Relaxed structures: Pna21 LiB3O5(100) on F-43m InP(110)

2 cells of LiB3O5(100) on 3 of InP(110), with [010] along [1-1-2]; the film is strained by −1.4% and −1.6% in the plane and +1.9% along its normal. The learned potential PET-MAD placed the film on the substrate, for up to three pairs of terminations. DFT then relaxed up to 6 Å on each side of the interface, with the rest of the substrate held and the rest of the film rigid, and the same atoms of each slab alone.

The interface (60 B, 33 In, 20 Li, 100 O and 33 P atoms), relaxed in r2SCAN+rVV10:
246
Lattice="4.162 5.886 0 -8.3241 5.886 0 0 0 60.48" pbc="T T F"
P -2.083 4.235 7.276
P 2.079 4.235 7.276
P -2.083 10.121 7.276
In -4.165 5.468 7.937
In -0.003 5.468 7.937
In -4.165 11.354 7.937
In -2.078 2.93 9.497
In -6.24 8.816 9.497
In -2.078 8.816 9.497
P 0.002 1.466 9.597
P -4.16 7.352 9.597
P 0.002 7.352 9.597
P -2.08 4.383 11.63
P 2.082 4.383 11.63
P -2.08 10.269 11.63
In -4.16 5.865 11.69
In 0.002 5.865 11.69
In -4.16 11.752 11.69
P 0 1.472 13.737
In -2.081 2.943 13.737
In 2.081 2.943 13.737
P -4.162 7.357 13.737
P 0 7.357 13.737
In -2.081 8.829 13.737
In 0 0 15.818
P -6.243 4.414 15.818
P -2.081 4.415 15.818
P 2.081 4.415 15.818
In -4.162 5.886 15.818
In 0 5.886 15.818
P 0 1.472 17.898
In -2.081 2.943 17.898
In 2.081 2.943 17.898
P -4.162 7.357 17.898
P 0 7.357 17.898
In -2.081 8.829 17.898
In 0 0 19.98
P -6.243 4.414 19.98
P -2.081 4.415 19.98
P 2.081 4.415 19.98
In -4.162 5.886 19.98
In 0 5.886 19.98
P 0 1.472 22.061
In -2.081 2.943 22.061
In 2.081 2.943 22.061
P -4.162 7.357 22.061
P 0 7.357 22.061
In -2.081 8.829 22.061
In -4.142 5.85 24.077
In -4.163 11.733 24.103
P -2.083 4.368 24.178
P 2.052 4.405 24.153
In -0.028 5.896 24.153
P -2.06 10.275 24.19
P -4.095 7.434 26.044
P -0.057 1.486 26.169
In -6.24 8.766 26.217
In -2.15 2.947 26.323
P -0.032 7.301 26.31
In -2.037 8.893 26.387
In -4.245 11.402 27.847
In -4.037 5.89 27.995
In 0.034 5.468 28.092
P 2.126 4.067 28.452
P -2.158 4.246 28.518
P -6.158 4.571 28.458
O -3.381 7.482 29.287
Li -3.306 2.487 30.026
O 0.502 6.548 29.999
B -3.032 7.521 30.519
B 1.104 5.761 30.869
Li -2.312 10.266 30.883
O -1.892 8.261 31.02
O 2.481 5.823 31.145
O -3.738 6.88 31.575
O 0.37 4.87 31.698
B 3.106 4.977 31.985
B -1.152 7.759 32.055
O -3.862 10.829 32.106
O 0.126 8.126 32.233
B 0.976 4.18 32.678
O 2.354 4.108 32.811
B -3.143 6.698 32.757
O -1.838 2.524 33.04
O -1.786 6.886 32.965
O -5.941 5.348 33.06
B 0.952 8.089 33.415
B -3.18 10.932 33.376
B -1.153 3.439 33.697
O 0.241 3.544 33.658
B -5.299 6.279 33.76
O -3.906 6.363 33.853
O 0.959 6.723 34.058
O -3.223 9.623 34.091
O -7.965 6.03 34.279
O -3.77 3.115 34.414
Li -0.834 6.069 34.438
Li -5.085 9.047 34.355
O -5.946 7.257 34.512
O -1.744 4.343 34.585
B -7.255 6.964 34.939
B -3.04 4.042 35.044
B 1.789 6.511 35.116
B -2.383 9.438 35.146
O 1.958 5.176 35.524
O -2.222 8.116 35.561
O -1.73 1.583 35.81
Li 0.649 3.703 35.789
O -5.878 4.53 35.796
Li -3.471 6.637 35.845
O 0.624 1.76 36.043
O -3.503 4.72 36.136
B 3.011 4.864 36.379
O -0.857 6.481 36.392
B -1.151 7.807 36.379
O -5.019 9.424 36.392
B -0.62 1.326 36.737
B -4.782 4.269 36.737
O 3.67 5.79 37.108
O -0.492 8.733 37.108
O -0.491 4.32 37.251
O -4.653 7.263 37.251
B -0.62 5.742 37.619
B -4.782 8.685 37.619
O -0.86 2.064 37.964
B -1.151 3.39 37.975
O -5.022 5.007 37.964
B -5.313 6.333 37.975
O 0.634 6.188 38.27
O -3.528 9.131 38.27
O -1.708 5.999 38.562
Li 0.685 8.127 38.59
O -5.871 8.942 38.562
Li -3.477 11.07 38.59
O -2.191 3.694 38.834
O -6.353 6.637 38.834
B -2.332 5.015 39.242
B -6.494 7.958 39.242
B 1.109 5.496 39.348
B -3.053 8.439 39.348
O 2.394 5.801 39.778
O -1.768 8.743 39.778
Li -0.797 1.587 40.006
Li -4.959 4.53 40.006
O 0.413 4.552 40.009
O -3.749 7.495 40.009
O 1.016 2.276 40.32
O -3.146 5.219 40.32
B 3.03 4.908 40.624
B -1.133 7.851 40.624
O 0.216 8.02 40.633
O -3.946 10.963 40.633
B 1.001 3.611 40.963
B -3.161 6.554 40.963
O 2.382 3.961 41.336
O -1.78 6.904 41.336
O -1.78 2.486 41.481
O -5.942 5.429 41.481
B 1.001 8.025 41.857
B -3.161 10.968 41.857
B -1.135 3.437 42.192
O 0.212 3.604 42.185
B -5.297 6.38 42.192
O -3.949 6.547 42.185
O 1.015 6.689 42.496
O -3.147 9.632 42.496
O -3.751 3.08 42.81
O -7.913 6.023 42.81
Li -0.801 6.006 42.812
Li -4.963 8.949 42.812
O -1.768 4.33 43.039
O -5.93 7.273 43.039
B -3.054 4.025 43.468
B -7.216 6.968 43.468
B 1.83 6.486 43.574
B -2.332 9.429 43.574
O 1.969 5.165 43.981
O -2.193 8.107 43.981
Li 0.682 3.713 44.224
Li -3.48 6.657 44.224
O -1.706 1.584 44.251
O -5.868 4.527 44.251
O 0.635 1.774 44.546
O -3.527 4.716 44.546
B 3.011 4.864 44.839
B -1.151 7.807 44.839
O -0.857 6.481 44.851
O -5.019 9.424 44.851
B -0.62 1.326 45.196
B -4.782 4.269 45.196
O 3.67 5.79 45.567
O -0.492 8.733 45.567
O -0.491 4.32 45.71
O -4.653 7.263 45.71
B -0.62 5.742 46.079
B -4.782 8.685 46.079
O -0.86 2.064 46.423
B -1.151 3.39 46.434
O -5.022 5.007 46.423
B -5.313 6.333 46.434
O 0.614 6.189 46.763
O -3.548 9.132 46.763
O -1.738 5.995 46.994
Li 0.658 8.123 47.02
O -5.899 8.938 46.994
Li -3.504 11.066 47.02
O -2.211 3.697 47.267
O -6.373 6.64 47.267
B -2.371 5.025 47.677
B -6.533 7.968 47.677
B 1.065 5.51 47.863
B -3.097 8.453 47.863
O 2.347 5.865 48.314
O -1.815 8.808 48.314
Li -0.892 1.721 48.39
Li -5.054 4.664 48.39
O 0.372 4.56 48.51
O -3.79 7.503 48.51
O 0.972 2.274 48.743
O -3.19 5.217 48.743
B 2.992 4.936 49.122
B -1.17 7.879 49.122
O 0.217 8.047 49.105
O -3.945 10.991 49.105
B 1.002 3.598 49.441
B -3.16 6.541 49.441
O 2.386 3.943 49.745
O -1.776 6.886 49.745
O -1.806 2.644 49.904
O -5.968 5.587 49.904
B -3.178 2.688 50.111
B -7.34 5.631 50.111
O 0.283 3.509 50.686
O -3.879 6.452 50.686
B -1.006 3.239 50.879
B -5.168 6.182 50.879
O -3.731 3.227 51.214
O -7.893 6.17 51.214
O -1.553 3.543 52.104
O -5.715 6.487 52.104
B -2.955 3.806 52.269
B -7.117 6.749 52.269
O 0.738 1.571 53.229
Li -0.037 3.126 53.173
O -3.424 4.514 53.229
Li -4.199 6.069 53.173

The strained slab of Pna21 LiB3O5(100) alone (60 B, 20 Li and 100 O atoms), relaxed in r2SCAN+rVV10:
180
Lattice="4.162 5.886 0 -8.3241 5.886 0 0 0 38.4" pbc="T T F"
O 0.675 6.015 7.386
Li -0.075 7.591 7.415
O -3.486 8.957 7.386
Li -4.238 10.532 7.414
B 1.162 5.32 8.35
B -3 8.263 8.35
O 2.574 5.087 8.509
O -1.588 8.03 8.51
O 0.399 4.724 9.403
O -3.763 7.666 9.404
B 3.128 4.753 9.721
B -1.034 7.696 9.721
O 0.257 7.958 9.916
O -3.905 10.901 9.916
B 0.963 4.174 10.494
B -3.199 7.117 10.495
O 2.336 4.134 10.69
O -1.826 7.077 10.69
O -1.803 2.489 10.865
O -5.964 5.432 10.865
B 0.972 8.039 11.164
B -3.189 10.982 11.163
B -1.189 3.476 11.49
O 0.2 3.635 11.5
B -5.351 6.419 11.491
O -3.963 6.578 11.501
O 0.933 6.711 11.859
O -3.229 9.655 11.859
O -3.821 3.114 12.097
O -7.982 6.057 12.097
Li -0.926 6.154 12.201
Li -5.088 9.097 12.201
O -1.836 4.411 12.294
O -5.999 7.354 12.294
B -3.124 4.063 12.743
B -7.287 7.006 12.743
B 1.756 6.521 12.926
B -2.407 9.464 12.926
O 1.917 5.191 13.336
O -2.245 8.134 13.336
O -1.768 1.606 13.607
Li 0.629 3.73 13.594
O -5.931 4.549 13.607
Li -3.533 6.672 13.594
O 0.587 1.796 13.847
O -3.575 4.739 13.847
B 2.98 4.885 14.169
O -0.888 6.503 14.181
B -1.182 7.828 14.169
O -5.05 9.446 14.181
B -0.652 1.347 14.526
B -4.814 4.29 14.526
O 3.639 5.812 14.898
O -0.523 8.755 14.898
O -0.522 4.341 15.04
O -4.684 7.284 15.04
B -0.651 5.763 15.409
B -4.813 8.706 15.409
O -0.892 2.086 15.754
B -1.182 3.411 15.765
O -5.054 5.029 15.754
B -5.344 6.354 15.765
O 0.603 6.21 16.06
O -3.559 9.153 16.06
O -1.74 6.02 16.352
Li 0.654 8.149 16.38
O -5.902 8.963 16.352
Li -3.508 11.092 16.38
O -2.222 3.716 16.623
O -6.384 6.659 16.623
B -2.363 5.037 17.032
B -6.525 7.98 17.032
B 1.078 5.518 17.137
B -3.084 8.461 17.137
O 2.363 5.822 17.567
O -1.799 8.765 17.567
Li -0.828 1.609 17.795
Li -4.99 4.552 17.795
O 0.381 4.574 17.798
O -3.781 7.517 17.798
O 0.984 2.298 18.11
O -3.178 5.241 18.11
B 2.998 4.93 18.413
B -1.164 7.873 18.413
O 0.184 8.042 18.422
O -3.978 10.985 18.422
B 0.97 3.632 18.752
B -3.192 6.575 18.752
O 2.35 3.983 19.126
O -1.812 6.926 19.126
O -1.811 2.507 19.27
O -5.973 5.45 19.27
B 0.97 8.047 19.647
B -3.192 10.99 19.647
B -1.166 3.458 19.981
O 0.181 3.625 19.975
B -5.328 6.401 19.981
O -3.981 6.568 19.975
O 0.984 6.711 20.286
O -3.178 9.654 20.286
O -3.783 3.101 20.6
O -7.945 6.044 20.6
Li -0.832 6.028 20.602
Li -4.994 8.971 20.602
O -1.799 4.352 20.829
O -5.961 7.295 20.829
B -3.085 4.046 21.257
B -7.247 6.989 21.257
B 1.798 6.508 21.363
B -2.364 9.451 21.363
O 1.938 5.186 21.771
O -2.224 8.129 21.771
O -1.737 1.605 22.04
Li 0.65 3.735 22.014
O -5.899 4.548 22.04
Li -3.512 6.678 22.014
O 0.604 1.795 22.336
O -3.558 4.738 22.336
B 2.98 4.885 22.628
O -0.888 6.503 22.641
B -1.182 7.828 22.628
O -5.05 9.446 22.641
B -0.652 1.347 22.986
B -4.814 4.29 22.986
O 3.639 5.812 23.357
O -0.523 8.755 23.357
O -0.522 4.341 23.5
O -4.684 7.284 23.5
B -0.651 5.763 23.868
B -4.813 8.706 23.868
O -0.892 2.086 24.213
B -1.182 3.411 24.224
O -5.054 5.029 24.213
B -5.344 6.354 24.224
O 0.583 6.21 24.553
O -3.579 9.153 24.553
O -1.769 6.016 24.783
Li 0.627 8.145 24.81
O -5.931 8.959 24.783
Li -3.535 11.088 24.81
O -2.242 3.718 25.057
O -6.404 6.661 25.057
B -2.402 5.047 25.466
B -6.564 7.99 25.466
B 1.033 5.531 25.653
B -3.129 8.474 25.653
O 2.315 5.887 26.104
O -1.847 8.83 26.104
Li -0.924 1.742 26.18
Li -5.086 4.685 26.18
O 0.341 4.581 26.3
O -3.821 7.524 26.3
O 0.94 2.295 26.533
O -3.222 5.238 26.533
B 2.96 4.957 26.911
B -1.202 7.9 26.911
O 0.185 8.069 26.895
O -3.977 11.012 26.895
B 0.971 3.619 27.231
B -3.191 6.562 27.231
O 2.355 3.965 27.534
O -1.807 6.908 27.534
O -1.838 2.666 27.694
O -6 5.609 27.694
B -3.21 2.709 27.901
B -7.372 5.652 27.901
O 0.252 3.53 28.476
O -3.91 6.473 28.476
B -1.038 3.261 28.669
B -5.2 6.204 28.669
O -3.763 3.249 29.004
O -7.925 6.192 29.004
O -1.584 3.565 29.893
O -5.746 6.508 29.893
B -2.986 3.828 30.058
B -7.148 6.771 30.058
O 0.706 1.593 31.019
Li -0.068 3.148 30.963
O -3.456 4.536 31.019
Li -4.23 6.091 30.963

The interface (60 B, 33 In, 20 Li, 100 O and 33 P atoms), relaxed in r2SCAN+rVV10:
246
Lattice="4.162 5.886 0 -8.3241 5.886 0 0 0 57.6" pbc="T T F"
P -2.083 4.235 6.74
P 2.079 4.235 6.74
P -2.083 10.121 6.74
In -4.165 5.468 7.401
In -0.003 5.468 7.401
In -4.165 11.354 7.401
In -2.078 2.93 8.96
In -6.24 8.816 8.96
In -2.078 8.816 8.96
P 0.002 1.466 9.06
P -4.16 7.352 9.06
P 0.002 7.352 9.06
P -2.08 4.383 11.094
P 2.082 4.383 11.094
P -2.08 10.269 11.094
In -4.16 5.865 11.154
In 0.002 5.865 11.154
In -4.16 11.752 11.154
P 0 1.472 13.201
In -2.081 2.943 13.201
In 2.081 2.943 13.201
P -4.162 7.357 13.201
P 0 7.357 13.201
In -2.081 8.829 13.201
In 0 0 15.281
P -6.243 4.414 15.281
P -2.081 4.415 15.281
P 2.081 4.415 15.281
In -4.162 5.886 15.281
In 0 5.886 15.281
P 0 1.472 17.363
In -2.081 2.943 17.363
In 2.081 2.943 17.363
P -4.162 7.357 17.363
P 0 7.357 17.363
In -2.081 8.829 17.363
In 0 0 19.444
P -6.243 4.414 19.444
P -2.081 4.415 19.444
P 2.081 4.415 19.444
In -4.162 5.886 19.444
In 0 5.886 19.444
P 0 1.472 21.525
In -2.081 2.943 21.525
In 2.081 2.943 21.525
P -4.162 7.357 21.525
P 0 7.357 21.525
In -2.081 8.829 21.525
P -2.077 4.399 23.623
P 2.082 4.396 23.616
In -4.157 5.875 23.602
In 0.005 5.886 23.604
P -2.076 10.282 23.615
In -4.162 11.762 23.578
P -0.015 1.52 25.652
P -4.121 7.34 25.682
P 0.013 7.346 25.721
In -6.192 8.799 25.711
In -2.065 8.84 25.742
In -2.115 2.995 25.769
In -4.144 11.339 27.222
In 0.082 5.475 27.437
In -4.242 5.769 27.676
P 2.157 4.163 27.931
P -2.119 4.343 27.939
P -2.072 10.144 27.905
O -4.821 6.8 29.522
Li -1.407 2.866 29.81
O 0.337 5.976 30.001
B -4.633 7.886 30.243
O -3.511 8.69 30.254
Li -6.363 6.505 30.589
O -0.083 3.706 30.723
B -0.438 4.958 30.661
B 0.482 7.102 30.752
B -3.605 9.896 30.855
O -2.396 1.722 30.965
O -6.618 4.742 31.161
O -5.631 8.187 31.226
O -4.789 10.393 31.331
O -1.537 5.456 31.376
O -0.555 7.634 31.463
B -1.457 6.685 31.94
B -5.633 9.418 31.853
B 2.308 6.974 32.083
B -1.898 10.069 32.298
O -0.542 1.329 32.41
Li 0.116 3.209 32.581
O -4.739 4.4 32.58
O 1.542 6.117 32.778
O 1.994 3.792 32.985
O -2.648 9.23 33.03
O -2.179 6.925 33.055
B 0.076 0.472 33.339
Li -3.579 5.749 33.347
B -4.103 3.451 33.395
O -2.778 3.656 33.478
O -6.925 6.554 33.47
B 2.128 5.11 33.683
B -2.04 8.173 33.83
O 3.528 5.416 34.017
O -0.625 8.422 34.127
O -0.633 4.028 34.303
O -4.765 6.942 34.355
B -2.004 3.661 34.686
B -6.175 6.609 34.689
O 1.389 5.117 34.943
B 0.041 4.955 35.015
B -4.114 7.879 35.072
O -2.756 8.029 35.08
O -2.007 2.338 35.334
O -6.178 5.279 35.347
O -2.611 4.62 35.622
Li 0.343 7.539 35.649
O -6.773 7.563 35.622
Li -3.819 10.482 35.649
O -0.599 5.843 35.893
O -4.761 8.786 35.893
B -1.891 5.536 36.301
B -6.053 8.479 36.301
B -1.197 2.131 36.407
B -5.359 5.074 36.407
O -1.056 0.818 36.837
O -5.218 3.761 36.837
O -0.54 3.102 37.068
Li 1.852 5.231 37.065
O -4.702 6.045 37.068
Li -2.31 8.174 37.065
O 1.807 3.292 37.379
O -2.355 6.235 37.379
B -0.003 0.516 37.683
B -4.165 3.459 37.683
O 0.287 8.018 37.692
O -3.875 10.961 37.692
B 0.544 2.861 38.022
B -3.618 5.804 38.022
O 0.674 1.443 38.396
O -3.488 4.386 38.396
O 0.678 5.858 38.54
O -3.484 8.801 38.54
B 0.544 7.276 38.916
B -3.618 10.219 38.916
O 0.288 3.607 39.244
O -3.874 6.55 39.244
B -0.004 4.933 39.251
B -4.166 7.876 39.251
O -2.354 1.822 39.555
O -6.516 4.765 39.555
Li -2.315 3.762 39.871
Li -6.477 6.705 39.871
O -0.539 7.519 39.869
O -4.701 10.462 39.869
O -1.057 5.232 40.098
O -5.219 8.175 40.098
B -1.198 6.546 40.527
B -5.36 9.489 40.527
B 2.271 7.008 40.633
B -1.891 9.951 40.633
O -0.598 1.43 41.041
O -4.76 4.373 41.041
Li 0.341 3.128 41.284
Li -3.821 6.071 41.284
O 1.553 6.089 41.31
O -2.609 9.032 41.31
O 2.154 3.819 41.606
O -2.008 6.762 41.606
B 0.033 0.548 41.898
B -4.129 3.491 41.898
O -2.782 3.656 41.91
O -6.944 6.599 41.91
B 2.158 5.152 42.255
B -2.004 8.095 42.255
O 3.541 5.504 42.627
O -0.621 8.447 42.627
O -0.622 4.031 42.769
O -4.784 6.974 42.769
B -2.006 3.679 43.138
B -6.168 6.622 43.138
B 0.035 4.964 43.494
O 1.382 5.132 43.483
B -4.127 7.907 43.494
O -2.78 8.075 43.483
O -2.008 2.348 43.789
O -6.17 5.291 43.789
O -2.611 4.62 44.081
Li 0.343 7.539 44.109
O -6.773 7.563 44.081
Li -3.819 10.482 44.109
O -0.599 5.843 44.352
O -4.761 8.786 44.352
B -1.891 5.536 44.761
B -6.053 8.479 44.761
B -1.197 2.131 44.867
B -5.359 5.074 44.867
O -1.056 0.818 45.296
O -5.218 3.761 45.296
O -0.54 3.102 45.528
Li 1.852 5.231 45.524
O -4.702 6.045 45.528
Li -2.31 8.174 45.524
O 1.807 3.292 45.839
O -2.355 6.235 45.839
B 0.009 0.502 46.125
B -4.153 3.445 46.125
O 0.309 8.003 46.119
O -3.853 10.946 46.119
B 0.55 2.845 46.471
B -3.612 5.788 46.471
O 0.665 1.427 46.85
O -3.497 4.371 46.85
O 0.668 5.856 47.036
O -3.494 8.799 47.036
B 0.454 7.278 47.367
B -3.708 10.221 47.367
O 0.34 3.58 47.704
B 0.03 4.901 47.747
O -3.821 6.523 47.704
B -4.132 7.844 47.747
O -2.574 1.932 48.138
O -6.736 4.875 48.138
O -0.735 7.489 48.193
O -4.897 10.432 48.193
Li -2.404 3.819 48.492
Li -6.566 6.762 48.492
O -1.012 5.181 48.623
O -5.174 8.125 48.623
B -1.247 6.499 48.939
B -5.409 9.442 48.939
B 1.96 7.277 49.318
B -2.202 10.22 49.318
Li 0.45 2.951 49.629
Li -3.713 5.894 49.629
O 1.398 6.093 49.775
O -2.764 9.036 49.775
O -1.131 1.904 49.988
O 2.12 3.868 50.03
O -5.293 4.847 49.988
O -2.042 6.811 50.03
O -3.093 4.14 50.183
O -7.255 7.083 50.183
B 2.307 5.218 50.317
B -1.855 8.162 50.317
B -0.17 0.928 50.433
B -4.332 3.871 50.433
O 3.446 5.619 50.925
O -0.716 8.562 50.925

The strained slab of Pna21 LiB3O5(100) alone (60 B, 20 Li and 100 O atoms), relaxed in r2SCAN+rVV10:
180
Lattice="4.162 5.886 0 -8.3241 5.886 0 0 0 34.56" pbc="T T F"
O 0.555 5.854 6.953
O -3.608 8.796 6.952
B -0.391 4.94 7.438
B -4.553 7.883 7.437
B 0.538 7.067 7.548
B -3.624 10.01 7.547
O -0.238 3.678 7.674
O -4.4 6.62 7.674
O -2.416 1.811 7.836
O -6.578 4.754 7.835
O -1.634 5.52 7.881
O -5.796 8.463 7.881
O -0.597 7.638 8.072
O -4.759 10.581 8.072
Li -2.112 3.695 8.207
Li -6.275 6.638 8.207
B 2.644 3.765 8.538
B -1.518 6.708 8.539
B 2.308 7.054 8.926
B -1.854 9.998 8.925
O -0.531 1.384 9.236
O -4.693 4.327 9.236
Li 0.286 3.151 9.385
Li -3.876 6.094 9.384
O 2.016 3.936 9.723
O 1.55 6.236 9.672
O -2.146 6.879 9.723
O -2.612 9.18 9.671
B 0.087 0.493 10.108
B -4.075 3.436 10.107
O -2.724 3.583 10.144
O -6.886 6.527 10.144
B 2.15 5.184 10.496
B -2.012 8.128 10.496
O 3.562 5.46 10.824
O -0.599 8.403 10.824
O -0.593 3.997 11.015
O -4.755 6.94 11.014
B -1.972 3.64 11.387
B -6.134 6.584 11.386
B 0.071 4.915 11.748
O 1.423 5.075 11.745
B -4.091 7.858 11.748
O -2.739 8.017 11.745
O -1.987 2.312 12.032
O -6.149 5.256 12.032
O -2.591 4.588 12.317
O -6.753 7.531 12.317
Li 0.362 7.507 12.344
Li -3.8 10.45 12.344
O -0.579 5.811 12.588
O -4.741 8.754 12.588
B -1.872 5.503 12.997
B -6.034 8.447 12.997
B -1.178 2.099 13.102
B -5.34 5.042 13.102
O -1.037 0.786 13.532
O -5.199 3.729 13.532
O -0.52 3.07 13.763
Li 1.872 5.199 13.76
O -4.682 6.013 13.763
Li -2.29 8.142 13.76
O 1.827 3.26 14.074
O -2.335 6.203 14.074
B 0.016 0.484 14.378
B -4.146 3.427 14.378
O 0.307 7.986 14.387
O -3.856 10.929 14.387
B 0.563 2.829 14.717
B -3.599 5.772 14.717
O 0.693 1.411 15.091
O -3.469 4.354 15.091
O 0.697 5.826 15.235
O -3.465 8.769 15.235
B 0.564 7.244 15.611
B -3.598 10.187 15.611
O 0.307 3.575 15.939
B 0.016 4.901 15.946
O -3.855 6.518 15.939
B -4.146 7.844 15.946
O -2.335 1.79 16.25
O -6.497 4.733 16.25
Li -2.295 3.73 16.567
Li -6.457 6.673 16.567
O -0.52 7.487 16.564
O -4.682 10.43 16.564
O -1.038 5.199 16.794
O -5.2 8.143 16.794
B -1.179 6.514 17.222
B -5.341 9.457 17.222
B 2.291 6.976 17.328
B -1.871 9.919 17.328
O -0.579 1.398 17.736
O -4.741 4.341 17.736
Li 0.36 3.096 17.979
Li -3.802 6.039 17.979
O 1.572 6.057 18.005
O -2.59 9 18.005
O 2.174 3.787 18.301
O -1.988 6.73 18.301
B 0.052 0.516 18.593
B -4.11 3.459 18.593
O -2.762 3.624 18.605
O -6.924 6.567 18.605
B 2.177 5.12 18.951
B -1.985 8.062 18.951
O 3.56 5.472 19.322
O -0.602 8.415 19.322
O -0.602 3.999 19.465
O -4.764 6.942 19.465
B -1.986 3.647 19.833
B -6.148 6.59 19.833
B 0.054 4.932 20.189
O 1.401 5.1 20.178
B -4.108 7.875 20.189
O -2.761 8.043 20.178
O -1.989 2.316 20.484
O -6.151 5.259 20.484
O -2.591 4.588 20.776
O -6.753 7.531 20.776
Li 0.362 7.507 20.804
Li -3.8 10.45 20.804
O -0.579 5.811 21.047
O -4.741 8.754 21.047
B -1.872 5.503 21.456
B -6.034 8.447 21.456
B -1.178 2.099 21.562
B -5.34 5.042 21.562
O -1.037 0.786 21.992
O -5.199 3.729 21.992
O -0.52 3.07 22.223
Li 1.872 5.199 22.22
O -4.682 6.013 22.223
Li -2.29 8.142 22.22
O 1.827 3.26 22.534
O -2.335 6.203 22.534
B 0.029 0.47 22.82
B -4.133 3.413 22.82
O 0.328 7.971 22.815
O -3.834 10.914 22.815
B 0.569 2.813 23.166
B -3.593 5.756 23.166
O 0.685 1.395 23.545
O -3.477 4.338 23.545
O 0.687 5.824 23.732
O -3.475 8.767 23.732
B 0.473 7.246 24.062
B -3.689 10.189 24.062
O 0.36 3.548 24.4
B 0.049 4.869 24.442
O -3.802 6.491 24.4
B -4.113 7.812 24.442
O -2.554 1.9 24.833
O -6.716 4.843 24.833
O -0.716 7.457 24.888
O -4.878 10.4 24.888
Li -2.385 3.787 25.187
Li -6.547 6.73 25.187
O -0.992 5.149 25.318
O -5.155 8.092 25.318
B -1.228 6.467 25.634
B -5.39 9.41 25.634
B 1.98 7.245 26.013
B -2.182 10.188 26.013
Li 0.469 2.919 26.324
Li -3.693 5.862 26.324
O 1.417 6.061 26.47
O -2.745 9.004 26.47
O -1.111 1.872 26.683
O 2.139 3.836 26.726
O -5.273 4.815 26.683
O -2.023 6.779 26.726
O -3.074 4.108 26.879
O -7.236 7.051 26.879
B 2.326 5.186 27.012
B -1.836 8.129 27.012
B -0.151 0.896 27.129
B -4.313 3.839 27.129
O 3.466 5.587 27.62
O -0.696 8.53 27.62
